Relaxed structures: C2/c SrSiO3(10-1) on R-3m GeSb2Te4(0001)

1 cell of SrSiO3(10-1) on 6 of GeSb2Te4(0001), with [010] along [10-10]; the film is strained by +3.6% and −2.4% in the plane and −0.5% along its normal. The learned potential PET-MAD placed the film on the substrate, for up to three pairs of terminations. DFT then relaxed up to 6 Å on each side of the interface, with the rest of the substrate held and the rest of the film rigid, and the same atoms of each slab alone.

The interface (12 Ge, 72 O, 24 Sb, 24 Si, 24 Sr and 48 Te atoms), relaxed in r2SCAN+rVV10:
204
Lattice="0 7.3783 0 -12.7795 0 0 0 0 60.48" pbc="T T F"
Te -12.777 2.46 7.465
Te -8.518 2.46 7.465
Te -4.258 2.46 7.465
Te -10.648 6.149 7.465
Te -6.388 6.149 7.465
Te -2.128 6.149 7.465
Sb -10.644 1.232 9.164
Sb -6.384 1.232 9.164
Sb -2.124 1.232 9.164
Sb -12.774 4.921 9.164
Sb -8.514 4.921 9.164
Sb -4.254 4.921 9.164
Te -12.778 0.002 11.174
Te -8.518 0.002 11.174
Te -4.258 0.002 11.174
Te -10.648 3.692 11.174
Te -6.388 3.692 11.174
Te -2.129 3.692 11.174
Ge -8.52 2.459 12.831
Ge -4.26 2.459 12.831
Ge 0 2.459 12.831
Ge -10.65 6.149 12.831
Ge -6.39 6.149 12.831
Ge -2.13 6.149 12.831
Te -10.65 1.23 14.52
Te -6.39 1.23 14.52
Te -2.13 1.23 14.52
Te -8.52 4.919 14.52
Te -4.26 4.919 14.52
Te 0 4.919 14.52
Sb -8.52 0 16.528
Sb -4.26 0 16.528
Sb 0 0 16.528
Sb -10.65 3.689 16.528
Sb -6.39 3.689 16.528
Sb -2.13 3.689 16.528
Te -8.52 2.459 18.228
Te -4.26 2.459 18.228
Te 0 2.459 18.228
Te -10.65 6.149 18.228
Te -6.39 6.149 18.228
Te -2.13 6.149 18.228
Te -10.65 1.23 21.184
Te -6.39 1.23 21.184
Te -2.13 1.23 21.184
Te -8.52 4.919 21.184
Te -4.26 4.919 21.184
Te 0 4.919 21.184
Sb -8.52 0 22.884
Sb -4.26 0 22.884
Sb 0 0 22.884
Sb -10.65 3.689 22.884
Sb -6.39 3.689 22.884
Sb -2.13 3.689 22.884
Te -8.52 2.459 24.892
Te -4.26 2.459 24.892
Te 0 2.459 24.892
Te -10.65 6.149 24.892
Te -6.39 6.149 24.892
Te -2.13 6.149 24.892
Ge -10.65 1.23 26.581
Ge -6.39 1.23 26.581
Ge -2.13 1.23 26.581
Ge -8.52 4.919 26.581
Ge -4.26 4.919 26.581
Ge 0 4.919 26.581
Te -4.27 0.03 28.222
Te -10.653 3.71 28.197
Te -8.53 0.003 28.285
Te -6.388 3.686 28.288
Te -2.141 3.683 28.277
Te -12.761 7.371 28.273
Sb -8.536 2.421 30.241
Sb -2.123 6.077 30.239
Sb -12.77 2.429 30.251
Sb -4.277 2.484 30.285
Sb -6.426 6.137 30.283
Sb -10.666 6.157 30.294
Te -2.057 1.222 31.909
Te -6.46 1.265 31.929
Te -0.064 4.926 31.95
Te -10.677 1.191 31.966
Te -4.253 4.941 31.98
Te -8.476 4.961 32.006
O -4.329 1.873 33.909
O -10.699 3.719 33.857
Sr -8.718 2.557 34.853
Sr -2.351 3.01 34.894
Si -11.452 4.284 35.124
Si -5.069 1.279 35.165
O -11.355 5.944 35.308
O -4.968 6.997 35.322
O -0.187 3.924 35.513
O -9.373 0.407 35.551
O -6.586 1.624 35.555
O -2.978 5.17 35.55
Si -4.138 5.947 36.301
Si -10.528 6.99 36.292
O -10.565 3.66 36.422
Sr -0.917 6.344 36.409
Sr -7.313 6.585 36.406
O -4.181 1.891 36.466
O -1.688 1.546 37.045
O -8.077 4.008 37.019
O -11.63 0.373 37.169
O -5.238 5.172 37.167
O -9.715 5.994 37.377
O -3.324 6.932 37.393
Si -9.552 4.344 37.545
Si -3.159 1.2 37.575
Sr -12.413 2.624 37.848
Sr -6.038 2.932 37.853
O -6.842 0.286 38.488
O -0.457 5.242 38.477
O -3.753 1.564 39.003
O -10.15 3.966 38.968
Sr -11.094 6.548 39.545
Sr -4.712 6.379 39.557
Si -7.564 0.654 39.857
Si -1.174 4.898 39.856
O -7.436 2.313 40.045
O -1.058 3.237 40.054
O -9.061 0.29 40.237
O -11.938 1.44 40.197
O -5.546 4.095 40.184
O -2.657 5.313 40.248
Si -0.241 2.2 41.082
Sr -9.825 2.775 41.079
Sr -3.434 2.774 41.08
Si -6.627 3.35 41.077
O -0.227 5.555 41.069
O -6.643 7.371 41.088
O -4.213 0.236 41.908
O -10.586 5.256 41.913
O -1.321 1.451 41.973
O -7.707 4.111 41.963
O -5.809 2.312 42.103
O -12.214 3.237 42.115
Si -5.695 0.65 42.301
Si -12.083 4.896 42.299
Sr -8.556 6.378 42.604
Sr -2.153 6.552 42.597
O -9.441 1.55 43.201
O -3.036 3.962 43.219
O -6.401 0.312 43.686
O -0.021 5.285 43.667
Sr -0.914 2.681 44.289
Sr -7.289 2.86 44.283
Si -10.148 1.209 44.586
Si -3.759 4.343 44.586
O -3.631 6.002 44.774
O -10.032 6.926 44.783
O -1.741 0.406 44.913
O -8.133 5.129 44.926
O -11.631 1.623 44.977
O -5.255 3.979 44.966
O -9.201 1.866 45.798
O -2.838 3.682 45.817
Si -9.215 5.889 45.811
Sr -12.409 6.463 45.809
Sr -6.02 6.464 45.808
Si -2.822 7.039 45.806
O -6.781 1.567 46.642
O -0.408 3.925 46.637
O -3.902 0.422 46.692
O -10.295 5.14 46.702
O -2.004 6.001 46.832
O -8.409 6.926 46.845
Si -8.278 1.207 47.029
Si -1.89 4.339 47.03
Sr -4.751 2.689 47.334
Sr -11.127 2.863 47.326
O -12.066 0.286 47.908
O -5.676 5.269 47.912
O -8.993 1.566 48.398
O -2.602 4.006 48.409
Sr -9.799 6.303 49.055
Sr -3.407 6.625 49.053
Si -12.645 0.656 49.34
Si -6.257 4.901 49.343
O -12.502 2.308 49.508
O -6.115 3.248 49.511
O -4.201 1.491 49.714
O -10.588 4.064 49.72
O -1.337 0.299 49.866
O -7.728 5.257 49.869
O -5.22 5.572 50.449
O -11.61 7.361 50.446
Sr -8.52 2.628 50.47
Sr -2.129 2.923 50.467
Si -5.291 2.26 50.597
Si -11.681 3.293 50.599
O -6.446 1.47 51.339
O -0.058 4.079 51.342
O -9.255 0.234 51.491
O -2.866 5.319 51.489
O -10.839 2.263 51.579
O -4.449 3.289 51.578
Si -10.788 0.6 51.812
Si -4.397 4.95 51.813
Sr -0.668 6.24 51.996
Sr -7.056 6.691 52.001
O -11.623 0.053 53.018
O -5.23 5.495 53.021

The strained slab of C2/c SrSiO3(10-1) alone (72 O, 24 Si and 24 Sr atoms), relaxed in r2SCAN+rVV10:
120
Lattice="0 7.3783 0 -12.7795 0 0 0 0 33.6" pbc="T T F"
O -4.222 1.793 7.223
O -10.606 3.724 7.22
Sr -8.751 2.544 8.229
Sr -2.362 2.967 8.233
Si -5.04 1.24 8.439
Si -11.429 4.273 8.435
O -11.362 5.935 8.67
O -4.972 6.957 8.67
O -6.572 1.6 8.773
O -0.182 3.913 8.766
O -9.375 0.39 8.918
O -2.985 5.123 8.918
Si -4.141 5.921 9.655
Si -10.53 6.969 9.654
O -4.212 1.855 9.799
O -10.604 3.656 9.796
Sr -0.91 6.292 9.769
Sr -7.3 6.597 9.77
O -1.703 1.542 10.372
O -8.094 3.968 10.367
O -11.629 0.351 10.539
O -5.241 5.159 10.535
O -9.707 5.976 10.736
O -3.319 6.913 10.739
Si -3.175 1.186 10.904
Si -9.565 4.324 10.9
Sr -12.422 2.6 11.194
Sr -6.032 2.913 11.191
O -6.834 0.282 11.841
O -0.45 5.215 11.832
O -3.755 1.558 12.338
O -10.146 3.954 12.334
Sr -4.704 6.362 12.906
Sr -11.086 6.53 12.901
Si -7.559 0.637 13.212
Si -1.169 4.881 13.211
O -7.431 2.296 13.4
O -1.053 3.221 13.409
O -5.541 4.078 13.539
O -9.055 0.273 13.592
O -11.933 1.423 13.552
O -2.652 5.296 13.603
Si -0.235 2.183 14.437
Sr -9.82 2.758 14.434
Sr -3.429 2.757 14.435
Si -6.622 3.333 14.432
O -0.222 5.538 14.424
O -6.638 7.354 14.443
O -4.208 0.219 15.263
O -1.316 1.434 15.328
O -7.702 4.094 15.318
O -10.581 5.239 15.268
O -5.804 2.295 15.458
O -12.209 3.22 15.47
Si -5.69 0.633 15.656
Si -12.078 4.879 15.655
Sr -8.551 6.361 15.959
Sr -2.148 6.535 15.952
O -9.436 1.534 16.556
O -3.031 3.945 16.574
O -6.395 0.295 17.041
O -0.016 5.268 17.022
Sr -0.908 2.665 17.644
Sr -7.284 2.843 17.638
Si -10.143 1.192 17.941
Si -3.754 4.327 17.941
O -3.626 5.985 18.129
O -10.027 6.91 18.138
O -1.736 0.389 18.268
O -11.626 1.607 18.332
O -5.25 3.962 18.322
O -8.128 5.112 18.281
O -9.196 1.849 19.154
O -2.833 3.665 19.172
Si -9.21 5.872 19.166
Sr -12.404 6.446 19.164
Sr -6.015 6.447 19.163
Si -2.817 7.022 19.161
O -3.897 0.405 20.047
O -6.776 1.55 19.997
O -0.403 3.908 19.992
O -10.29 5.123 20.057
O -1.999 5.984 20.187
O -8.404 6.909 20.2
Si -8.273 1.19 20.384
Si -1.885 4.322 20.385
Sr -4.746 2.672 20.689
Sr -11.122 2.846 20.681
O -12.061 0.269 21.263
O -5.67 5.253 21.267
O -8.988 1.549 21.753
O -2.597 3.99 21.764
Sr -9.793 6.287 22.41
Sr -3.402 6.608 22.407
Si -12.64 0.639 22.695
Si -6.252 4.884 22.698
O -12.497 2.291 22.863
O -6.11 3.231 22.866
O -4.196 1.474 23.069
O -10.583 4.048 23.075
O -1.332 0.282 23.221
O -7.723 5.24 23.224
Sr -8.515 2.611 23.825
Sr -2.124 2.906 23.822
O -5.215 5.555 23.804
O -11.605 7.344 23.801
Si -5.286 2.243 23.953
Si -11.675 3.276 23.954
O -6.441 1.453 24.694
O -0.052 4.062 24.697
O -9.25 0.217 24.846
O -2.861 5.302 24.844
O -10.834 2.246 24.934
O -4.444 3.272 24.933
Si -10.783 0.584 25.167
Si -4.392 4.934 25.168
Sr -0.663 6.223 25.351
Sr -7.051 6.674 25.356
O -11.618 0.036 26.373
O -5.225 5.479 26.377
